Relaxed crystal structures

CaSn4Se5 (I4/m), relaxed in r2SCAN+rVV10:
{"group": "I4/m", "cell": {"a": 9.474, "c": 5.98}, "sites": [["Sn", "8h", 0.3949, 0.2016, 0], ["Ca", "2a", 0, 0, 0], ["Se", "2b", 0, 0, 0.5], ["Se", "8h", 0.0995, 0.2957, 0]]}

Ir4TeSe5 (P21212), relaxed in r2SCAN+rVV10:
{"group": "P2_12_12", "cell": {"a": 6.589, "b": 8.943, "c": 6.42}, "sites": [["Ir", "4c", 0.7778, 0.1086, 0.0042], ["Ir", "4c", 0.7118, 0.8872, 0.494], ["Se", "4c", 0.1428, 0.1503, 0.1405], ["Se", "4c", 0.356, 0.8523, 0.361], ["Te", "2a", 0, 0, 0.7025], ["Se", "2b", 0, 0.5, 0.2045]]}

SrPb4Se5 (I4/mmm), relaxed in r2SCAN+rVV10:
{"group": "I4/mmm", "cell": {"a": 4.355, "c": 30.87}, "sites": [["Sr", "2a", 0, 0, 0], ["Se", "2b", 0, 0, 0.5], ["Se", "4e", 0, 0, 0.1007], ["Pb", "4e", 0, 0, 0.2002], ["Se", "4e", 0, 0, 0.3001], ["Pb", "4e", 0, 0, 0.3993]]}

SrPb4Se5 (R-3m), relaxed in r2SCAN+rVV10:
{"group": "R-3m", "cell": {"a": 4.36, "c": 53.454}, "sites": [["Sr", "3a", 0, 0, 0], ["Se", "6c", 0, 0, 0.7004], ["Pb", "6c", 0, 0, 0.4008], ["Se", "6c", 0, 0, 0.1005], ["Pb", "6c", 0, 0, 0.8003], ["Se", "3b", 0, 0, 0.5]]}

SrPb4Se5 (P4/mmm), relaxed in r2SCAN+rVV10:
{"group": "P4/mmm", "cell": {"a": 4.356, "c": 30.811}, "sites": [["Pb", "1a", 0, 0, 0], ["Se", "1c", 0.5, 0.5, 0], ["Sr", "2h", 0.5, 0.5, 0.1005], ["Se", "2g", 0, 0, 0.1006], ["Pb", "2g", 0, 0, 0.2014], ["Se", "2h", 0.5, 0.5, 0.2013], ["Pb", "2h", 0.5, 0.5, 0.3009], ["Se", "2g", 0, 0, 0.3006], ["Pb", "2g", 0, 0, 0.4005], ["Se", "2h", 0.5, 0.5, 0.4005], ["Pb", "1d", 0.5, 0.5, 0.5], ["Se", "1b", 0, 0, 0.5]]}
